Relaxed structures from a DFT study of interstitial H near the interface of amorphous HfO2 on amorphous SiO2

They can include metastable forms and reference structures, such as a clean host or a free molecule. Learned potentials proposed many of the starting structures, and made any amorphous part.

A periodic cell (HHf40O150Si35, net moment 1 μB), relaxed in r2SCAN:
226
Lattice="11 0 0 0 11 0 0 0 24.3671" pbc="T T T"
O 7.097 3.742 0.096
Hf 8.023 7.361 0.11
Si 8.005 2.376 0.175
Hf 3.288 10.736 0.251
O 0.78 8.678 0.502
O 1.251 3.255 0.561
O 7.018 1.27 0.91
Hf 4.325 7.557 0.942
O 9.328 2.798 1.05
Hf 10.646 4.655 1.113
O 6.213 8.093 1.201
O 1.572 0.254 1.299
O 8.957 5.893 1.276
Hf 10.78 10.305 1.29
O 9.016 8.741 1.379
Hf 7.259 10.108 1.464
O 3.946 0.864 1.893
O 3.401 9.241 1.905
O 9.052 0.177 1.963
Hf 2.214 2.108 2.086
O 0.695 5.899 2.3
O 4.143 3.332 2.498
O 3.453 6.678 2.543
Hf 5.644 1.946 2.701
Hf 7.744 5.018 2.795
O 5.815 10.802 2.934
O 0.212 1.572 2.987
O 7.366 3.007 2.951
O 0.169 9.083 2.964
Hf 9.244 1.935 3.086
O 9.8 4.165 3.122
Hf 1.625 7.621 3.25
O 7.541 9.16 3.286
O 1.652 3.563 3.444
Hf 9.295 8.227 3.378
Hf 3.694 10.447 3.516
Hf 3.9 4.993 3.697
O 5.926 5.252 3.756
O 2.559 1.02 3.974
O 8.163 6.551 4.113
O 8.165 0.604 4.343
Hf 0.286 5.007 4.288
O 10.842 7.099 4.423
O 2.719 8.771 4.509
O 5.355 1.728 4.649
O 2.119 5.991 4.658
Hf 6.657 10.111 4.833
Hf 1.091 2.002 4.97
O 9.963 2.327 5.178
O 4.665 10.197 5.236
O 9.21 9.036 5.285
O 3.748 3.85 5.378
O 6.113 8.188 5.407
Hf 6.546 6.232 5.54
O 0.246 0.172 5.648
O 4.473 6.279 5.576
O 1.084 3.885 5.854
O 10.006 5.341 5.964
Hf 9.163 0.366 6.063
O 7.492 4.35 6.132
Hf 4.113 8.354 6.138
Hf 4.369 2.142 6.325
Hf 9.831 7.359 6.276
H 6.824 3.738 6.55
Hf 2.657 5.167 6.604
O 2.349 1.637 6.656
O 7.274 10.678 6.688
Hf 9.398 3.564 6.767
O 8.002 6.88 7.014
O 0.472 8.09 7.143
O 8.374 1.868 7.17
Hf 0.834 10.139 7.215
O 3.099 7.02 7.443
O 2.769 9.725 7.374
O 5.853 2.892 7.543
O 4.86 0.56 7.561
O 9.792 10.307 7.737
O 5.064 8.719 7.91
O 3.353 3.699 7.982
O 1.171 5.533 8.047
O 10.975 3.092 8.105
Hf 6.749 0.99 8.234
O 5.752 5.77 8.152
Hf 1.831 2.265 8.567
O 8.844 4.25 8.642
O 0.836 0.5 8.687
Hf 1.65 7.442 8.815
Hf 7.747 6.031 8.86
Hf 4.022 10.316 8.965
Hf 5.067 4.03 9.258
O 9.758 6.549 9.256
Hf 10.813 4.708 9.391
Hf 4.898 7.347 9.363
O 3.298 1.256 9.524
O 8.421 1.146 9.641
O 0.418 8.966 9.608
O 6.102 10.438 9.583
O 3.172 8.477 9.684
Hf 10.066 10.82 9.719
O 6.945 7.569 9.822
O 5.945 2.207 10.019
O 3.745 5.788 9.952
O 6.841 4.632 10.187
O 1.387 3.546 10.33
O 1.028 6.272 10.534
Hf 7.98 2.956 10.562
O 9.039 9.288 10.65
Hf 10.381 7.715 10.912
O 3.988 3.638 11.046
O 9.844 3.718 10.998
Hf 7.041 9.341 10.997
O 10.82 0.905 11.14
O 5.122 8.313 11.304
O 3.903 10.569 11.27
Hf 4.196 1.659 11.4
Hf 2.588 5.06 11.494
Hf 0.27 2.594 11.943
O 8.999 6.636 11.938
Si 4.179 9.289 12.217
O 7.326 10.882 12.161
O 2.373 1.866 12.351
O 7.828 2.441 12.422
O 0.33 7.981 12.593
O 5.421 1.554 12.915
Si 6.992 1.188 13.04
O 1.06 4.34 12.999
O 3.499 5.909 13.027
O 7.264 8.2 12.995
O 2.926 8.674 13.026
Si 8.401 7.052 13.354
O 5.213 9.73 13.422
O 0.339 1.889 13.815
Si 1.871 1.419 13.863
O 2.014 10.85 14.022
Si 0.051 7.648 14.139
O 7.718 5.846 14.178
Si 6.172 8.669 14.166
O 9.673 4.153 14.269
O 9.446 7.808 14.346
Si 0.262 4.588 14.437
Si 4.339 6.036 14.394
O 5.375 7.305 14.443
Si 2.32 9.337 14.393
O 7.438 0.921 14.571
O 5.085 4.606 14.614
O 0.437 6.173 14.631
O 2.822 2.177 14.903
O 0.978 8.665 14.973
Si 8.422 4.744 15.145
O 7.058 9.391 15.311
O 3.421 9.284 15.572
Si 7.682 10.863 15.745
O 7.243 3.79 15.752
O 0.738 3.92 15.827
O 3.479 6.277 15.765
Si 5.626 3.902 15.978
O 9.237 10.931 16.226
O 4.97 2.446 16.289
Si 3.417 2.002 16.394
O 9.154 5.438 16.404
O 0.329 1.464 16.844
O 3.105 0.512 16.905
Si 3.385 9.941 17.047
O 6.875 0.289 17.07
Si 0.921 2.974 17.121
O 5.097 4.822 17.226
Si 4.214 6.197 17.217
Si 10.028 0.68 17.438
O 2.524 2.935 17.378
O 5.313 7.36 17.467
O 4.802 9.849 17.727
Si 8.949 5.731 17.97
O 2.392 9.084 17.984
O 9.173 1.832 18.229
O 7.623 6.558 18.191
Si 6.202 10.385 18.205
O 3.099 6.471 18.36
O 0.185 3.494 18.474
O 10.209 6.581 18.486
Si 6.455 7.532 18.602
O 7.04 9.044 18.566
O 10.389 10.589 18.583
O 8.736 4.359 18.786
Si 9.713 3.12 19.068
Si 2.611 7.876 19.052
O 5.991 0.286 19.505
O 1.216 7.618 19.752
Si 10.674 7.244 19.875
O 5.927 7.121 20.081
Si 9.909 10.215 20.091
O 3.657 8.362 20.204
O 9.864 8.608 20.22
O 8.445 10.804 20.429
Si 7.036 0.545 20.689
O 9.7 2.873 20.682
O 7.22 2.135 20.782
O 10.467 6.164 21.068
Si 4.743 7.554 21.102
O 10.954 10.887 21.136
Si 8.376 2.875 21.627
O 3.976 6.27 21.722
O 6.349 0.01 22.035
O 7.841 4.346 22.013
O 5.408 8.533 22.231
Si 0.451 0.315 22.604
O 1.003 1.855 22.591
Si 10.689 6.559 22.63
O 1.048 7.512 22.554
O 5.229 4.2 22.69
O 2.633 4.076 22.761
Si 3.9 5.12 22.882
O 1.754 10.269 22.948
O 8.535 2.049 23.031
Si 6.124 9.766 23.007
Si 6.711 4.651 23.147
O 9.439 7.412 23.14
Si 1.999 2.777 23.504
O 6.745 6.2 23.5
Si 1.612 8.652 23.511
O 10.897 5.304 23.628
O 7.5 9.375 23.776
O 10.436 10.993 23.789
O 3.196 8.58 23.872
O 3.109 1.746 24.089
O 3.919 5.888 24.299
O 5.241 10.314 24.27

A periodic cell (HHf40O150Si35, net moment 1 μB), relaxed in r2SCAN:
226
Lattice="11 0 0 0 11 0 0 0 24.3671" pbc="T T T"
O 7.011 3.687 0.058
Hf 8.023 7.358 0.108
Si 7.965 2.364 0.17
Hf 3.33 10.765 0.211
O 1.222 3.267 0.558
O 0.816 8.748 0.582
O 7.006 1.254 0.925
Hf 4.306 7.572 0.909
O 9.285 2.792 1.054
Hf 10.59 4.587 1.121
O 6.22 7.986 1.196
O 1.667 0.273 1.272
O 8.696 5.789 1.403
O 8.997 8.682 1.393
Hf 10.84 10.428 1.395
Hf 7.234 10.075 1.466
O 3.99 0.897 1.855
O 3.471 9.277 1.855
O 8.993 0.111 1.97
Hf 2.248 2.123 2.07
O 0.593 5.889 2.253
O 4.122 3.37 2.522
O 3.413 6.676 2.49
Hf 5.627 1.957 2.707
O 0.148 1.385 2.849
O 7.355 3.006 2.957
O 0.161 9.139 3.002
O 5.811 10.814 2.953
Hf 9.197 1.86 3.08
Hf 7.892 4.969 3.097
O 9.766 4.11 3.204
Hf 1.577 7.605 3.221
O 7.477 9.109 3.272
O 1.502 3.477 3.43
Hf 9.292 8.283 3.393
Hf 3.708 10.435 3.489
Hf 3.956 5.066 3.719
O 5.961 5.375 3.689
O 2.566 1.014 3.916
O 8.112 0.576 4.328
Hf 0.316 5.028 4.29
O 8.262 6.618 4.26
O 10.858 7.138 4.405
O 2.737 8.755 4.447
O 2.155 5.97 4.62
O 5.362 1.799 4.659
Hf 6.662 10.085 4.842
Hf 1.066 1.938 4.929
O 9.942 2.208 5.071
O 4.669 10.182 5.219
O 3.638 3.833 5.319
O 9.155 9.1 5.294
O 6.114 8.157 5.423
O 7.708 4.302 5.512
O 0.26 0.107 5.608
H 7.116 3.534 5.55
O 4.482 6.245 5.571
Hf 6.535 6.237 5.654
O 0.921 3.763 5.914
Hf 9.169 0.353 6.044
O 10.05 5.382 5.99
Hf 4.087 8.346 6.116
Hf 9.821 7.369 6.23
Hf 4.356 2.191 6.338
O 2.337 1.613 6.638
Hf 2.575 5.161 6.57
Hf 9.663 3.526 6.709
O 7.276 10.697 6.69
O 8.021 6.832 7.032
O 8.424 1.915 7.113
O 0.449 8.097 7.14
Hf 0.851 10.136 7.206
O 2.79 9.71 7.337
O 3.052 7.009 7.384
O 4.872 0.579 7.53
O 5.868 2.919 7.517
O 9.813 10.339 7.735
O 5.072 8.698 7.876
O 3.367 3.676 7.951
O 1.149 5.518 8.059
O 5.816 5.776 8.07
Hf 6.781 1.045 8.184
O 0.002 3.035 8.217
O 8.902 4.303 8.49
Hf 1.863 2.247 8.556
O 0.889 0.467 8.7
Hf 1.653 7.443 8.805
Hf 7.802 6.022 8.889
Hf 4.06 10.324 8.932
Hf 5.101 4.021 9.197
O 9.765 6.554 9.332
Hf 4.927 7.351 9.348
Hf 10.816 4.717 9.41
O 3.334 1.253 9.515
O 6.119 10.443 9.546
O 8.434 1.148 9.613
O 3.197 8.471 9.649
O 0.434 8.964 9.609
Hf 10.093 10.825 9.71
O 6.957 7.578 9.816
O 3.785 5.781 9.903
O 5.969 2.209 9.997
O 6.884 4.617 10.145
O 1.409 3.562 10.354
O 1.065 6.29 10.537
Hf 7.98 2.919 10.572
O 9.061 9.302 10.656
Hf 10.408 7.736 10.941
O 4.019 3.64 11.005
O 9.827 3.72 10.983
Hf 7.054 9.357 10.968
O 10.818 0.933 11.13
O 5.137 8.321 11.291
O 3.922 10.572 11.254
Hf 4.204 1.666 11.388
Hf 2.618 5.06 11.46
Hf 0.279 2.617 11.938
O 9.032 6.651 11.974
O 7.318 10.893 12.147
Si 4.197 9.298 12.207
O 2.388 1.874 12.344
O 7.824 2.438 12.433
O 0.359 7.995 12.621
O 5.418 1.56 12.917
Si 6.984 1.184 13.046
O 1.063 4.353 13
O 3.518 5.904 13.004
O 7.284 8.218 12.999
O 2.945 8.68 13.02
Si 8.422 7.079 13.379
O 5.224 9.739 13.416
O 0.348 1.892 13.804
Si 1.881 1.423 13.852
O 2.021 10.853 14.011
O 7.736 5.879 14.211
Si 0.069 7.659 14.163
Si 6.178 8.675 14.159
O 9.675 4.163 14.269
Si 0.267 4.595 14.437
Si 4.347 6.039 14.376
O 5.379 7.309 14.423
O 9.467 7.84 14.371
Si 2.341 9.342 14.387
O 7.438 0.911 14.575
O 5.096 4.612 14.607
O 0.438 6.178 14.651
O 2.825 2.181 14.899
O 1.01 8.667 14.993
Si 8.432 4.755 15.157
O 7.05 9.387 15.322
O 3.445 9.3 15.566
O 3.482 6.285 15.745
O 7.248 3.803 15.757
O 0.734 3.914 15.826
Si 7.67 10.859 15.757
Si 5.629 3.91 15.975
O 4.97 2.456 16.286
O 9.221 10.924 16.255
Si 3.417 2.011 16.39
O 9.176 5.425 16.424
O 3.111 0.52 16.903
O 0.32 1.459 16.856
Si 3.381 9.949 17.043
O 6.848 0.292 17.073
Si 0.915 2.971 17.121
O 5.09 4.83 17.22
Si 4.214 6.209 17.199
O 2.518 2.935 17.377
O 5.324 7.362 17.444
Si 10.02 0.679 17.458
O 4.782 9.841 17.753
Si 8.959 5.731 17.985
O 2.369 9.094 17.966
O 9.162 1.835 18.24
O 7.636 6.568 18.186
Si 6.186 10.384 18.211
O 3.1 6.493 18.341
O 0.179 3.494 18.476
O 10.22 6.575 18.512
Si 6.457 7.533 18.588
O 7.036 9.049 18.562
O 10.387 10.6 18.615
O 8.734 4.365 18.809
Si 2.609 7.894 19.038
Si 9.71 3.121 19.076
O 5.974 0.279 19.517
O 1.231 7.627 19.772
Si 10.69 7.244 19.895
O 5.918 7.116 20.062
Si 9.896 10.213 20.116
O 3.665 8.391 20.176
O 9.873 8.604 20.24
O 8.42 10.779 20.436
Si 7.022 0.536 20.695
O 9.697 2.867 20.691
O 7.215 2.124 20.785
O 10.498 6.164 21.093
Si 4.733 7.564 21.076
O 10.905 10.893 21.188
Si 8.37 2.865 21.63
O 3.94 6.293 21.69
O 7.828 4.336 22.008
O 6.341 0.006 22.05
O 5.412 8.522 22.216
Si 0.427 0.334 22.644
O 0.987 1.873 22.594
O 5.197 4.221 22.628
O 1.032 7.506 22.643
O 2.589 4.113 22.747
Si 10.674 6.564 22.656
Si 3.874 5.141 22.847
O 8.527 2.039 23.034
Si 6.138 9.741 23
O 1.733 10.286 22.957
Si 6.678 4.63 23.126
O 9.423 7.428 23.133
Si 1.983 2.803 23.494
O 6.745 6.165 23.53
Si 1.595 8.684 23.56
O 10.789 5.305 23.675
O 3.196 8.61 23.841
O 7.508 9.335 23.767
O 10.45 0.042 23.867
O 3.119 1.796 24.067
O 3.916 5.899 24.267
O 5.288 10.267 24.296

A periodic cell (HHf40O150Si35, charge +1), relaxed in r2SCAN:
226
Lattice="11 0 0 0 11 0 0 0 24.3671" pbc="T T T"
O 7.05 3.711 0.086
Hf 8.052 7.377 0.126
Si 8.007 2.394 0.186
Hf 3.31 10.773 0.23
O 0.799 8.71 0.505
O 1.214 3.287 0.56
O 7.042 1.275 0.939
Hf 4.351 7.613 0.896
O 9.326 2.825 1.076
Hf 10.629 4.651 1.134
O 6.263 8.036 1.228
O 1.615 0.278 1.278
Hf 10.817 10.35 1.286
O 9.057 8.74 1.383
O 8.744 5.847 1.461
Hf 7.276 10.106 1.47
O 3.985 0.902 1.872
O 3.411 9.276 1.889
O 9.064 0.162 1.968
Hf 2.238 2.126 2.062
O 0.682 5.904 2.279
O 4.212 3.392 2.52
O 3.471 6.716 2.479
Hf 5.677 1.969 2.69
O 5.832 10.805 2.919
O 0.226 1.54 2.953
O 7.401 3.031 2.971
O 0.235 9.152 2.961
Hf 9.276 1.91 3.079
O 9.848 4.158 3.222
Hf 7.929 4.984 3.165
Hf 1.673 7.671 3.209
O 7.568 9.176 3.297
O 1.634 3.549 3.411
Hf 9.368 8.321 3.393
Hf 3.722 10.474 3.502
O 5.998 5.516 3.608
Hf 4.01 5.093 3.667
O 2.58 1.047 3.935
O 8.193 0.624 4.345
Hf 0.421 5.031 4.316
O 8.365 6.696 4.288
O 10.944 7.139 4.391
O 2.749 8.794 4.496
O 5.401 1.701 4.642
O 2.218 6.019 4.614
Hf 6.679 10.153 4.825
Hf 1.138 2.022 4.971
O 10.012 2.342 5.166
O 4.684 10.211 5.229
O 9.317 9.131 5.292
O 3.939 3.919 5.361
O 7.672 4.452 5.427
O 6.174 8.239 5.448
O 4.499 6.361 5.54
Hf 6.583 6.287 5.595
O 0.308 0.199 5.652
O 1.297 3.902 5.824
Hf 9.225 0.373 6.05
O 10.202 5.333 6.015
Hf 4.153 8.395 6.145
Hf 9.862 7.341 6.194
Hf 4.456 2.192 6.325
Hf 9.113 3.639 6.535
O 2.444 1.641 6.619
Hf 2.782 5.173 6.593
O 7.318 10.664 6.69
O 8.081 6.879 7.045
O 8.381 1.858 7.134
O 0.493 8.082 7.114
Hf 0.862 10.13 7.194
H 6.128 4.51 7.429
O 2.796 9.701 7.38
O 3.237 6.995 7.545
O 4.897 0.571 7.551
O 5.917 2.893 7.625
O 6.021 5.482 7.686
O 9.841 10.345 7.738
O 5.085 8.725 7.928
O 0.03 3.048 7.998
O 3.423 3.697 7.967
O 1.25 5.541 8.017
Hf 6.804 0.951 8.208
Hf 1.844 2.25 8.507
O 8.821 4.263 8.455
O 0.931 0.453 8.703
Hf 1.643 7.44 8.764
Hf 7.856 6.062 8.896
Hf 4.04 10.372 8.96
Hf 10.837 4.619 9.222
O 9.808 6.501 9.259
Hf 5.02 3.882 9.398
Hf 4.794 7.405 9.418
O 3.366 1.319 9.536
O 8.425 1.128 9.629
O 0.409 8.95 9.606
O 6.106 10.426 9.583
O 3.147 8.504 9.721
Hf 10.107 10.775 9.718
O 6.845 7.531 9.758
O 3.899 5.698 9.941
O 5.933 2.172 10.139
O 6.823 4.624 10.074
O 1.38 3.538 10.277
Hf 7.961 2.911 10.548
O 1.105 6.297 10.498
O 9.04 9.242 10.619
O 9.822 3.712 10.876
Hf 10.425 7.674 10.921
Hf 7.051 9.319 10.986
O 10.802 0.9 11.132
O 3.938 3.603 11.146
O 5.097 8.313 11.321
O 3.889 10.563 11.274
Hf 4.147 1.617 11.492
Hf 2.554 5.071 11.505
Hf 0.237 2.609 11.89
O 8.965 6.643 11.89
O 7.308 10.867 12.132
Si 4.164 9.297 12.243
O 2.302 1.812 12.361
O 7.845 2.416 12.406
O 0.341 7.929 12.607
Si 7.002 1.168 13.037
O 5.429 1.541 12.958
O 1.048 4.347 12.954
O 3.462 5.947 13.012
O 7.253 8.203 12.978
O 2.896 8.717 13.045
Si 8.383 7.043 13.324
O 5.209 9.738 13.43
O 0.261 1.955 13.788
Si 1.767 1.406 13.876
O 7.692 5.84 14.141
O 1.824 10.833 14.052
O 9.642 4.16 14.232
Si 0.043 7.604 14.155
Si 6.168 8.67 14.165
O 9.436 7.777 14.321
Si 0.237 4.551 14.415
Si 4.31 6.055 14.384
O 5.359 7.311 14.421
Si 2.263 9.349 14.417
O 7.484 0.891 14.55
O 5.043 4.616 14.583
O 0.429 6.13 14.631
O 2.764 2.128 14.898
O 0.963 8.607 15.006
Si 8.395 4.745 15.122
O 7.063 9.376 15.307
O 3.389 9.348 15.569
O 7.211 3.789 15.71
Si 7.687 10.848 15.746
O 0.701 3.885 15.805
O 3.463 6.304 15.757
Si 5.596 3.907 15.944
O 4.935 2.453 16.244
O 9.233 10.903 16.246
Si 3.387 2.007 16.387
O 9.122 5.436 16.387
O 0.32 1.448 16.847
O 6.851 0.296 17.046
O 3.095 0.536 16.956
Si 0.899 2.966 17.116
Si 3.369 9.963 17.064
O 5.08 4.827 17.197
Si 4.213 6.211 17.205
O 2.504 2.96 17.357
O 5.328 7.362 17.438
Si 10.025 0.662 17.451
O 4.792 9.844 17.729
Si 8.937 5.717 17.962
O 2.375 9.092 17.987
O 9.163 1.809 18.24
O 7.628 6.563 18.202
Si 6.194 10.392 18.193
O 3.116 6.491 18.361
O 0.164 3.49 18.465
O 10.207 6.548 18.493
O 7.046 9.056 18.539
Si 6.458 7.545 18.584
O 10.392 10.574 18.594
O 8.711 4.34 18.765
Si 9.695 3.11 19.064
Si 2.606 7.887 19.054
O 5.997 0.285 19.502
O 1.217 7.599 19.755
Si 10.674 7.228 19.874
O 5.917 7.15 20.063
Si 9.905 10.203 20.098
O 3.646 8.392 20.207
O 9.868 8.594 20.225
O 8.439 10.784 20.445
Si 7.034 0.532 20.694
O 9.69 2.878 20.682
O 7.217 2.12 20.81
O 10.47 6.164 21.089
Si 4.736 7.572 21.087
O 10.945 10.892 21.141
Si 8.375 2.876 21.637
O 3.959 6.291 21.699
O 7.834 4.347 22.019
O 6.34 10.994 22.042
O 5.417 8.51 22.248
Si 0.451 0.345 22.595
O 1.008 1.885 22.581
Si 10.681 6.592 22.638
O 1.055 7.515 22.577
O 5.217 4.232 22.672
O 2.609 4.128 22.775
Si 3.894 5.155 22.868
O 1.755 10.301 22.94
Si 6.137 9.747 23.011
O 8.557 2.065 23.051
O 9.444 7.465 23.142
Si 6.702 4.645 23.151
Si 1.981 2.819 23.502
Si 1.617 8.684 23.503
O 6.778 6.18 23.564
O 10.807 5.354 23.687
O 10.448 0.036 23.797
O 3.204 8.629 23.846
O 7.513 9.361 23.785
O 3.099 1.809 24.113
O 3.945 5.936 24.279
O 5.268 10.271 24.302

A periodic cell (HHf40O150Si35, charge +1), relaxed in r2SCAN:
226
Lattice="11 0 0 0 11 0 0 0 24.3671" pbc="T T T"
O 7.078 3.626 0.13
Hf 8.059 7.355 0.135
Si 8.097 2.34 0.186
Hf 3.265 10.748 0.268
O 0.86 8.61 0.495
O 1.212 3.293 0.579
O 7.146 1.18 0.917
Hf 4.371 7.607 0.904
O 9.409 2.79 1.07
Hf 10.63 4.682 1.114
Hf 10.844 10.212 1.231
O 8.749 5.739 1.329
O 6.286 8.06 1.275
O 1.56 0.274 1.409
O 9.075 8.682 1.445
Hf 7.359 10.051 1.515
O 3.96 0.886 1.895
O 3.413 9.268 1.87
O 9.24 0.178 2.025
Hf 2.319 2.242 2.107
O 0.583 6.008 2.302
O 4.356 3.322 2.443
O 3.447 6.72 2.475
Hf 5.767 1.896 2.564
O 5.805 10.703 2.831
O 7.504 2.926 2.923
Hf 7.864 4.923 3.019
O 0.267 9.118 3.002
Hf 9.378 1.919 3.124
O 0.438 1.878 3.151
O 2.049 3.969 3.177
O 9.862 4.168 3.213
Hf 1.681 7.65 3.268
O 5.943 5.479 3.403
O 7.682 9.28 3.391
Hf 9.424 8.317 3.54
Hf 3.697 10.491 3.48
Hf 3.872 5.03 3.553
O 8.29 6.67 4.043
O 2.757 1.21 4.109
Hf 0.423 5.049 4.292
O 8.303 0.605 4.372
O 5.679 1.58 4.521
O 10.952 7.109 4.541
O 2.814 8.835 4.473
O 2.233 6.064 4.653
Hf 6.65 10.31 4.796
Hf 1.102 1.915 5.151
O 9.996 2.322 5.235
O 7.52 4.466 5.288
Hf 6.582 6.42 5.32
O 6.004 8.364 5.255
O 4.597 10.462 5.297
O 4.112 3.748 5.396
O 9.35 8.966 5.478
O 4.574 6.217 5.572
O 1.393 3.859 5.673
H 5.015 3.995 5.671
O 0.313 0.128 5.777
O 10.154 5.242 5.984
Hf 4.414 1.62 6.096
Hf 9.22 0.355 6.161
Hf 4.1 8.443 6.196
Hf 8.92 3.659 6.436
Hf 9.901 7.239 6.446
Hf 2.773 5.178 6.646
O 2.46 1.618 6.715
O 7.311 10.652 6.67
O 7.89 6.722 6.92
O 8.338 1.859 7.164
O 0.554 8.044 7.217
O 2.837 9.792 7.309
O 5.743 2.715 7.424
O 3.147 7.049 7.44
Hf 0.871 10.05 7.368
O 4.936 0.423 7.58
O 9.828 10.361 7.843
O 1.198 5.537 7.929
O 5.103 8.697 7.928
O 0.085 3.007 7.968
O 3.306 3.825 8.069
Hf 6.788 0.956 8.261
O 8.791 4.273 8.344
O 5.617 5.699 8.313
Hf 1.859 2.269 8.603
O 0.982 0.422 8.838
Hf 7.667 5.997 8.866
Hf 1.72 7.331 8.942
O 9.697 6.579 8.974
Hf 4.043 10.358 9.046
Hf 5.125 3.819 9.091
Hf 10.765 4.62 9.125
Hf 4.838 7.363 9.387
O 3.45 1.348 9.522
O 3.147 8.623 9.64
O 0.421 8.883 9.631
O 6.107 10.414 9.61
O 8.461 1.081 9.651
O 6.894 7.553 9.822
Hf 10.118 10.788 9.821
O 6.027 2.136 9.986
O 3.319 6.127 9.995
O 6.914 4.517 10.11
O 1.351 3.522 10.291
O 0.799 6.129 10.454
Hf 7.99 2.857 10.599
O 9.029 9.258 10.659
O 9.807 3.738 10.815
Hf 10.294 7.596 10.824
O 4.023 3.744 10.913
Hf 7.037 9.323 11.017
O 10.78 0.947 11.222
O 5.069 8.363 11.302
O 3.904 10.659 11.317
Hf 4.162 1.755 11.442
Hf 2.516 5.06 11.47
O 8.848 6.591 11.824
Hf 0.204 2.688 11.918
Si 4.154 9.347 12.238
O 7.297 10.873 12.178
O 2.354 1.997 12.351
O 7.9 2.406 12.47
O 0.295 7.823 12.484
O 5.449 1.633 12.898
O 0.984 4.406 12.976
O 3.45 5.886 13.02
O 7.191 8.185 12.977
O 2.87 8.727 12.992
Si 6.997 1.182 13.065
Si 8.318 7.011 13.274
O 5.175 9.747 13.463
O 0.307 1.973 13.799
Si 1.832 1.497 13.853
O 1.997 10.925 13.954
O 7.65 5.823 14.13
Si 0.005 7.628 14.052
O 9.639 4.193 14.249
O 9.396 7.767 14.22
Si 6.132 8.662 14.181
Si 2.238 9.401 14.343
Si 0.226 4.627 14.443
Si 4.285 6.029 14.391
O 5.319 7.306 14.446
O 7.399 0.904 14.599
O 5.041 4.602 14.615
O 0.421 6.208 14.668
O 0.852 8.752 14.83
O 2.796 2.217 14.906
Si 8.374 4.758 15.126
O 7.048 9.37 15.315
O 3.29 9.301 15.56
O 7.211 3.793 15.742
O 0.705 3.946 15.823
O 3.438 6.272 15.771
Si 7.678 10.839 15.76
Si 5.595 3.903 15.977
O 9.242 10.922 16.21
O 4.944 2.445 16.298
Si 3.385 2.02 16.399
O 9.103 5.473 16.375
O 0.309 1.488 16.826
O 3.049 0.532 16.904
Si 3.341 9.961 17.032
O 6.911 0.275 17.104
Si 0.896 2.998 17.114
O 5.076 4.829 17.226
Si 4.183 6.197 17.218
Si 10.019 0.69 17.421
O 2.497 2.962 17.378
O 5.275 7.368 17.477
O 4.798 9.885 17.632
Si 8.921 5.743 17.948
O 2.4 9.102 18.02
O 9.156 1.834 18.219
O 7.606 6.582 18.182
Si 6.172 10.389 18.21
O 3.079 6.472 18.374
O 0.157 3.514 18.466
O 10.191 6.576 18.474
Si 6.42 7.524 18.609
O 6.978 9.044 18.614
O 10.396 10.603 18.568
O 8.702 4.365 18.756
Si 9.684 3.132 19.046
Si 2.605 7.878 19.069
O 5.96 0.289 19.516
O 1.201 7.621 19.756
Si 10.657 7.25 19.855
O 5.908 7.077 20.085
Si 9.907 10.225 20.068
O 3.652 8.35 20.235
O 9.851 8.618 20.202
O 8.447 10.825 20.406
Si 7.027 0.535 20.686
O 9.675 2.895 20.666
O 7.199 2.125 20.834
O 10.436 6.18 21.064
Si 4.745 7.531 21.115
O 10.96 10.884 21.124
Si 8.378 2.872 21.638
O 3.975 6.255 21.749
O 6.38 10.967 22.042
O 7.833 4.331 22.074
O 5.454 8.475 22.257
O 1.052 7.511 22.525
Si 0.448 0.311 22.589
O 0.999 1.853 22.612
Si 10.68 6.586 22.613
O 5.219 4.184 22.749
O 2.615 4.095 22.799
Si 3.899 5.12 22.916
O 8.615 2.046 23.038
Si 6.132 9.74 23.022
O 1.76 10.274 22.965
Si 6.706 4.596 23.218
O 9.448 7.452 23.153
Si 1.963 2.8 23.531
Si 1.655 8.631 23.476
O 6.756 6.131 23.649
O 10.85 5.349 23.654
O 3.233 8.58 23.824
O 7.502 9.352 23.823
O 10.44 10.953 23.773
O 3.067 1.794 24.175
O 3.941 5.905 24.327
O 5.203 10.283 24.252
